Relaxed structures from a DFT study of Mn on W's site at the 1/2⟨111⟩ edge dislocation in W (Im-3m)

They can include metastable forms and reference structures, such as a clean host or a free molecule. Learned potentials proposed many of the starting structures, and made any amorphous part.

The defect in the dipole's cell (MnW608), relaxed in PBEsol with the first 428 atoms held:
609
Lattice="39.8148 0 0 0.4843 31.2347 -2.5757 0 0 7.7272" pbc="T T T"
W 19.298 15.622 -1.289
W 0.711 15.689 -1.291
W 3.355 15.82 -1.294
W 16.659 15.759 -1.286
W 6.01 15.929 -1.294
W 14.012 15.882 -1.284
W 8.679 15.984 -1.291
W 11.351 15.967 -1.287
W 0.592 20.234 -1.29
W 3.272 20.339 -1.292
W 16.762 20.297 -1.286
W 5.967 20.417 -1.292
W 11.377 20.444 -1.288
W 14.076 20.389 -1.286
W 8.672 20.455 -1.29
W 0.388 24.712 -1.285
W 3.152 24.807 -1.289
W 16.925 24.777 -1.291
W 5.909 24.88 -1.291
W 8.663 24.918 -1.29
W 11.415 24.911 -1.289
W 14.168 24.861 -1.289
W 19.92 29.047 -1.291
W 40.011 29.091 -1.287
W 3.028 29.21 -1.289
W 17.08 29.177 -1.29
W 5.849 29.31 -1.29
W 14.257 29.289 -1.29
W 8.653 29.368 -1.291
W 11.45 29.361 -1.29
W 5.374 9.097 -0.057
W 7.901 9.272 -0.063
W 0.574 0.068 -0.001
W 17.627 0.074 -0.002
W 3.426 0.197 -0.001
W 14.772 0.211 -0.003
W 6.273 0.311 -0.003
W 11.928 0.324 0
W 9.102 0.365 -0.002
W 26.237 4.12 -0.001
W 29.012 4.095 0
W 31.789 4.123 0.001
W 23.455 4.192 0
W 34.573 4.195 0
W 20.657 4.295 0.002
W 37.372 4.295 -0.003
W 0.37 4.408 -0.006
W 17.84 4.415 0.005
W 3.21 4.536 -0.01
W 14.991 4.553 0.006
W 6.105 4.687 -0.01
W 12.079 4.715 -0.001
W 9.093 4.819 0
W 23.569 8.638 -0.002
W 26.292 8.576 -0.002
W 29.019 8.553 -0.001
W 31.748 8.574 0.001
W 34.474 8.634 0.002
W 20.855 8.729 0.001
W 37.193 8.722 -0.002
W 18.154 8.838 0.008
W 39.901 8.827 -0.008
W 2.76 8.949 -0.023
W 15.489 8.968 0.026
W 10.375 9.293 0.041
W 37.052 13.234 0.002
W 21.007 13.252 -0.003
W 18.364 13.384 -0.001
W 39.701 13.363 0
W 2.523 13.502 -0.004
W 15.731 13.528 0.002
W 5.157 13.643 -0.005
W 7.801 13.742 -0.004
W 13.098 13.666 0.002
W 10.452 13.753 0
W 18.472 17.949 0.001
W 39.592 17.923 -0.003
W 2.43 18.047 -0.005
W 5.097 18.148 -0.005
W 15.82 18.071 0.002
W 7.779 18.21 -0.003
W 10.468 18.217 0
W 13.151 18.166 0.002
W 2.308 22.552 -0.002
W 5.031 22.632 -0.004
W 15.933 22.578 -0.001
W 7.758 22.681 -0.003
W 10.486 22.687 -0.001
W 13.212 22.651 0
W 18.875 26.91 -0.005
W 39.164 26.873 0.003
W 2.158 26.983 0
W 16.072 27.02 -0.002
W 4.952 27.076 -0.002
W 7.733 27.134 -0.003
W 10.508 27.145 -0.002
W 13.285 27.104 -0.001
W 21.919 31.124 0
W 36.119 31.087 -0.002
W 38.972 31.217 -0.001
W 12.895 9.13 0.063
W 7.845 6.914 1.249
W 25.276 1.925 1.288
W 28.078 1.872 1.288
W 30.875 1.887 1.288
W 22.458 2.027 1.288
W 33.685 1.962 1.288
W 36.509 2.071 1.286
W 19.623 2.152 1.289
W 39.346 2.193 1.285
W 2.385 2.325 1.284
W 16.77 2.29 1.288
W 13.895 2.44 1.286
W 5.261 2.468 1.286
W 8.141 2.579 1.282
W 11.014 2.568 1.288
W 28.098 6.325 1.287
W 30.85 6.332 1.288
W 22.591 6.436 1.289
W 25.346 6.362 1.287
W 33.605 6.383 1.288
W 19.829 6.534 1.292
W 36.365 6.465 1.286
W 17.058 6.646 1.3
W 39.13 6.564 1.281
W 2.091 6.674 1.271
W 4.908 6.789 1.259
W 14.248 6.765 1.31
W 11.331 6.902 1.325
W 25.418 10.831 1.284
W 28.12 10.79 1.286
W 30.826 10.796 1.288
W 33.528 10.847 1.29
W 22.728 10.913 1.284
W 36.219 10.936 1.29
W 20.054 11.022 1.287
W 38.894 11.047 1.287
W 17.401 11.149 1.293
W 1.731 11.175 1.279
W 4.355 11.326 1.27
W 14.775 11.3 1.302
W 6.958 11.479 1.267
W 9.565 11.543 1.288
W 12.173 11.461 1.306
W 38.766 15.598 1.287
W 1.592 15.734 1.284
W 17.539 15.714 1.289
W 14.896 15.844 1.292
W 4.239 15.86 1.281
W 12.24 15.945 1.29
W 6.899 15.955 1.283
W 9.57 15.986 1.287
W 1.483 20.271 1.284
W 17.653 20.261 1.288
W 4.169 20.369 1.283
W 6.868 20.435 1.285
W 12.278 20.431 1.289
W 14.973 20.361 1.29
W 9.574 20.457 1.287
W 1.309 24.746 1.289
W 17.845 24.745 1.283
W 4.072 24.835 1.286
W 15.086 24.836 1.286
W 6.828 24.898 1.285
W 9.58 24.921 1.286
W 12.332 24.899 1.287
W 38.115 29.006 1.289
W 1.141 29.131 1.288
W 18.025 29.135 1.285
W 3.97 29.246 1.286
W 6.786 29.336 1.285
W 12.383 29.343 1.285
W 15.196 29.255 1.286
W 9.586 29.374 1.285
W 3.644 8.994 2.544
W 6.228 9.16 2.504
W 8.746 9.3 2.54
W 18.579 0.028 2.575
W 1.525 0.112 2.575
W 4.377 0.238 2.574
W 15.724 0.166 2.573
W 7.218 0.338 2.571
W 12.874 0.291 2.574
W 10.042 0.362 2.574
W 27.163 4.106 2.575
W 29.937 4.099 2.576
W 32.716 4.143 2.576
W 24.384 4.164 2.575
W 35.505 4.226 2.575
W 21.591 4.258 2.577
W 38.308 4.331 2.572
W 1.313 4.449 2.568
W 18.781 4.373 2.579
W 15.946 4.505 2.583
W 4.167 4.583 2.566
W 7.089 4.737 2.574
W 13.058 4.661 2.581
W 10.076 4.81 2.566
W 24.476 8.614 2.573
W 27.2 8.563 2.574
W 29.928 8.555 2.576
W 32.656 8.59 2.577
W 21.758 8.696 2.575
W 35.381 8.661 2.577
W 19.052 8.8 2.581
W 38.098 8.755 2.572
W 0.982 8.865 2.564
W 16.375 8.921 2.593
W 13.754 9.07 2.625
W 11.222 9.255 2.642
W 21.891 13.211 2.572
W 19.244 13.339 2.574
W 37.936 13.276 2.577
W 0.766 13.408 2.574
W 16.608 13.479 2.577
W 3.401 13.55 2.571
W 13.976 13.623 2.578
W 6.037 13.683 2.571
W 11.336 13.732 2.577
W 8.685 13.758 2.573
W 0.66 17.966 2.572
W 16.705 18.033 2.577
W 3.317 18.084 2.57
W 14.043 18.138 2.578
W 5.99 18.174 2.571
W 8.675 18.219 2.573
W 11.364 18.205 2.576
W 0.498 22.487 2.577
W 16.838 22.548 2.574
W 3.215 22.581 2.572
W 14.12 22.63 2.576
W 5.939 22.653 2.572
W 8.667 22.688 2.573
W 11.395 22.68 2.575
W 40.102 26.911 2.577
W 3.09 27.016 2.574
W 17.005 26.986 2.572
W 5.88 27.1 2.573
W 8.658 27.144 2.573
W 11.433 27.137 2.574
W 14.212 27.08 2.574
W 22.871 31.078 2.576
W 37.07 31.13 2.574
W 20.015 31.216 2.575
W 3.022 6.712 3.841
W 5.87 6.835 3.829
W 5.223 11.382 3.842
W 7.826 11.514 3.846
W 26.212 1.9 3.864
W 29.01 1.869 3.864
W 31.81 1.906 3.864
W 23.399 1.989 3.863
W 34.625 1.996 3.863
W 20.57 2.109 3.864
W 37.454 2.111 3.861
W 0.48 2.236 3.86
W 17.724 2.243 3.864
W 3.342 2.372 3.86
W 14.856 2.39 3.862
W 6.223 2.512 3.862
W 11.973 2.532 3.86
W 9.099 2.584 3.859
W 26.263 6.345 3.862
W 29.015 6.322 3.863
W 31.768 6.345 3.864
W 23.51 6.408 3.863
W 34.524 6.407 3.863
W 20.75 6.499 3.866
W 37.286 6.497 3.86
W 0.238 6.599 3.854
W 17.984 6.607 3.872
W 15.193 6.724 3.884
W 8.96 6.919 3.85
W 12.319 6.864 3.899
W 26.318 10.813 3.861
W 29.022 10.786 3.862
W 31.728 10.808 3.864
W 23.624 10.882 3.859
W 34.427 10.874 3.866
W 20.943 10.983 3.861
W 37.113 10.971 3.865
W 18.283 11.105 3.866
W 39.78 11.088 3.86
W 2.609 11.222 3.852
W 15.648 11.246 3.874
W 13.041 11.413 3.883
W 10.437 11.53 3.874
W 39.646 15.643 3.862
W 18.419 15.668 3.863
W 2.473 15.778 3.858
W 15.778 15.802 3.867
W 5.124 15.897 3.857
W 13.127 15.916 3.867
W 7.788 15.974 3.86
W 10.46 15.981 3.864
W 2.377 20.306 3.859
W 15.868 20.331 3.865
W 5.068 20.395 3.859
W 7.77 20.447 3.861
W 13.178 20.412 3.865
W 10.476 20.453 3.863
W 2.231 24.778 3.863
W 16.005 24.808 3.861
W 4.99 24.859 3.861
W 7.746 24.911 3.861
W 10.498 24.919 3.862
W 13.25 24.882 3.862
W 39.063 29.049 3.864
W 18.971 29.092 3.86
W 2.086 29.171 3.863
W 16.137 29.217 3.861
W 4.91 29.28 3.861
W 13.319 29.319 3.861
W 7.72 29.356 3.861
W 10.518 29.371 3.861
W 16.676 0.12 5.149
W 5.325 0.277 5.149
W 13.822 0.253 5.149
W 8.161 0.356 5.148
W 36.438 4.259 5.149
W 39.246 4.369 5.146
W 2.259 4.491 5.142
W 5.133 4.634 5.141
W 11.078 4.768 5.137
W 25.384 8.593 5.149
W 39.001 8.79 5.146
W 1.873 8.905 5.135
W 4.513 9.043 5.108
W 7.064 9.223 5.073
W 20.125 13.295 5.148
W 1.645 13.455 5.149
W 4.278 13.598 5.146
W 6.918 13.717 5.147
W 1.544 18.008 5.147
W 4.206 18.118 5.146
W 6.884 18.195 5.147
W 17.742 22.515 5.148
W 4.122 22.608 5.147
W 6.848 22.669 5.148
W 17.939 26.949 5.147
W 6.806 27.119 5.148
W 9.583 27.148 5.149
W 15.141 27.052 5.149
W 39.438 0.025 5.15
W 2.475 0.155 5.151
W 10.984 0.347 5.151
W 25.311 4.14 5.151
W 28.088 4.098 5.151
W 30.863 4.108 5.152
W 22.524 4.224 5.152
W 33.644 4.167 5.151
W 19.72 4.334 5.154
W 16.896 4.459 5.158
W 14.028 4.606 5.156
W 8.095 4.783 5.159
W 28.11 8.556 5.15
W 30.838 8.562 5.152
W 33.565 8.611 5.153
W 22.663 8.666 5.15
W 36.287 8.69 5.151
W 19.952 8.763 5.154
W 17.263 8.878 5.163
W 14.616 9.017 5.187
W 12.057 9.2 5.225
W 9.556 9.3 5.156
W 36.167 13.195 5.154
W 38.819 13.319 5.152
W 17.486 13.431 5.151
W 14.854 13.577 5.154
W 12.218 13.703 5.154
W 9.568 13.762 5.15
W 17.589 17.992 5.153
W 14.932 18.106 5.154
W 9.572 18.221 5.15
W 12.259 18.189 5.153
W 1.403 22.52 5.151
W 15.027 22.606 5.151
W 9.577 22.69 5.15
W 12.304 22.668 5.151
W 1.223 26.947 5.152
W 4.022 27.047 5.15
W 12.358 27.123 5.15
W 35.168 31.045 5.15
W 20.968 31.17 5.151
W 38.021 31.173 5.15
W 27.145 1.883 6.44
W 29.943 1.875 6.44
W 32.746 1.932 6.439
W 24.338 1.955 6.439
W 35.567 2.032 6.438
W 21.515 2.067 6.44
W 18.675 2.197 6.44
W 38.399 2.151 6.436
W 1.431 2.28 6.436
W 15.814 2.339 6.439
W 4.301 2.42 6.437
W 12.933 2.49 6.436
W 7.182 2.55 6.436
W 10.057 2.582 6.439
W 27.181 6.332 6.438
W 29.933 6.325 6.439
W 24.428 6.383 6.439
W 32.686 6.362 6.44
W 35.444 6.435 6.438
W 21.671 6.467 6.441
W 38.208 6.53 6.435
W 1.163 6.636 6.426
W 18.907 6.569 6.446
W 3.961 6.749 6.413
W 6.849 6.882 6.393
W 27.219 10.799 6.437
W 29.924 10.788 6.439
W 32.629 10.825 6.441
W 21.835 10.947 6.436
W 24.52 10.855 6.435
W 35.324 10.903 6.442
W 38.005 11.008 6.439
W 0.849 11.131 6.433
W 19.167 11.063 6.44
W 16.523 11.196 6.447
W 3.483 11.273 6.424
W 6.089 11.435 6.417
W 8.694 11.537 6.429
W 16.128 6.685 6.456
W 13.293 6.811 6.466
W 10.273 6.922 6.451
W 13.906 11.357 6.457
W 11.304 11.501 6.455
W 27.298 19.743 -1.3
W 29.889 19.725 -1.271
W 32.49 19.824 -1.261
W 24.704 19.902 -1.303
W 35.1 19.979 -1.274
W 22.083 20.054 -1.297
W 37.74 20.115 -1.283
W 19.435 20.184 -1.29
W 28.366 24.238 -1.268
W 25.312 24.432 -1.316
W 34.629 24.492 -1.265
W 22.476 24.558 -1.304
W 37.429 24.605 -1.277
W 19.693 24.673 -1.296
W 28.542 28.648 -1.29
W 25.668 28.748 -1.287
W 31.407 28.683 -1.286
W 34.291 28.821 -1.288
W 22.784 28.904 -1.289
W 37.163 28.962 -1.286
W 31.756 24.36 -1.246
W 26.656 22.076 -0.073
W 29.024 13.023 -0.001
W 31.712 13.049 0.002
W 23.664 13.139 -0.004
W 26.338 13.056 -0.004
W 34.39 13.126 0.003
W 26.382 17.546 -0.001
W 29.028 17.485 0
W 31.674 17.532 0.001
W 23.747 17.674 -0.004
W 34.313 17.652 0.003
W 21.114 17.817 -0.002
W 36.947 17.792 0.001
Mn 29.035 21.776 -0.002
W 24.029 22.236 -0.037
W 34.029 22.21 0.04
W 36.701 22.34 0.014
W 21.353 22.368 -0.013
W 18.65 22.481 -0.005
W 39.405 22.451 0.004
W 27.529 26.45 0.008
W 30.495 26.435 -0.007
W 24.574 26.636 -0.006
W 33.459 26.608 0.008
W 21.704 26.784 -0.007
W 36.333 26.75 0.007
W 27.613 30.891 -0.002
W 30.433 30.882 0.002
W 24.776 30.988 0
W 33.267 30.963 0.001
W 31.408 22.054 0.075
W 25.469 15.329 1.282
W 28.136 15.263 1.286
W 30.808 15.272 1.29
W 22.819 15.446 1.283
W 33.471 15.35 1.293
W 36.122 15.468 1.29
W 20.179 15.578 1.286
W 28.171 19.734 1.268
W 30.762 19.731 1.298
W 25.571 19.845 1.261
W 33.356 19.878 1.303
W 22.96 20.006 1.274
W 35.976 20.027 1.297
W 20.32 20.142 1.283
W 38.625 20.156 1.289
W 29.616 24.235 1.264
W 26.275 24.377 1.251
W 32.719 24.409 1.32
W 23.411 24.518 1.267
W 35.566 24.53 1.306
W 20.616 24.636 1.277
W 38.354 24.641 1.295
W 29.495 28.644 1.29
W 26.629 28.701 1.288
W 32.368 28.726 1.288
W 23.744 28.852 1.288
W 35.252 28.87 1.289
W 20.872 29 1.285
W 27.393 21.991 2.485
W 24.863 22.178 2.526
W 27.232 13.038 2.572
W 29.921 13.026 2.577
W 24.554 13.108 2.571
W 32.606 13.07 2.578
W 35.278 13.161 2.579
W 27.261 17.512 2.572
W 29.91 17.49 2.575
W 24.623 17.628 2.57
W 32.557 17.566 2.578
W 35.19 17.699 2.578
W 21.992 17.77 2.572
W 37.827 17.837 2.575
W 19.355 17.907 2.576
W 29.842 21.928 2.602
W 32.347 22.087 2.637
W 22.234 22.325 2.557
W 34.937 22.252 2.602
W 19.551 22.444 2.568
W 37.605 22.378 2.584
W 28.525 26.405 2.577
W 31.49 26.489 2.57
W 25.546 26.577 2.573
W 22.654 26.738 2.568
W 34.424 26.659 2.583
W 37.281 26.792 2.581
W 19.816 26.87 2.57
W 25.724 30.949 2.575
W 28.553 30.876 2.576
W 31.375 30.9 2.578
W 34.217 31.002 2.576
W 26.431 19.787 3.841
W 23.829 19.949 3.847
W 27.279 24.321 3.833
W 24.355 24.478 3.842
W 21.544 24.597 3.85
W 26.358 15.303 3.858
W 29.026 15.254 3.863
W 31.697 15.293 3.867
W 23.702 15.404 3.858
W 34.356 15.387 3.868
W 21.059 15.533 3.86
W 37.003 15.512 3.865
W 29.03 19.698 3.863
W 31.629 19.771 3.886
W 34.231 19.923 3.881
W 21.201 20.098 3.857
W 36.858 20.071 3.871
W 18.545 20.223 3.863
W 39.514 20.196 3.863
W 30.741 24.309 3.895
W 33.682 24.453 3.887
W 36.5 24.567 3.878
W 18.769 24.71 3.858
W 39.279 24.677 3.868
W 27.588 28.665 3.861
W 30.449 28.654 3.868
W 24.708 28.797 3.865
W 33.328 28.77 3.862
W 36.208 28.917 3.865
W 21.827 28.953 3.862
W 28.128 13.029 5.149
W 25.445 13.079 5.147
W 22.777 13.175 5.147
W 25.501 17.582 5.148
W 22.87 17.722 5.148
W 28.225 21.933 5.121
W 25.719 22.115 5.095
W 23.121 22.28 5.128
W 20.449 22.407 5.143
W 23.61 26.689 5.145
W 20.758 26.828 5.145
W 26.67 30.915 5.149
W 30.817 13.033 5.153
W 33.498 13.097 5.154
W 28.145 17.495 5.151
W 30.795 17.503 5.154
W 33.435 17.608 5.156
W 36.069 17.745 5.154
W 20.235 17.863 5.151
W 38.708 17.881 5.15
W 30.673 21.976 5.243
W 33.199 22.152 5.205
W 35.822 22.297 5.172
W 38.504 22.415 5.159
W 29.502 26.399 5.153
W 26.538 26.509 5.157
W 32.485 26.553 5.154
W 35.382 26.706 5.16
W 38.223 26.833 5.156
W 29.494 30.872 5.152
W 32.32 30.928 5.153
W 23.825 31.031 5.152
W 27.246 15.278 6.436
W 29.917 15.26 6.44
W 32.586 15.317 6.444
W 24.585 15.365 6.433
W 35.239 15.427 6.443
W 21.938 15.488 6.435
W 37.884 15.555 6.44
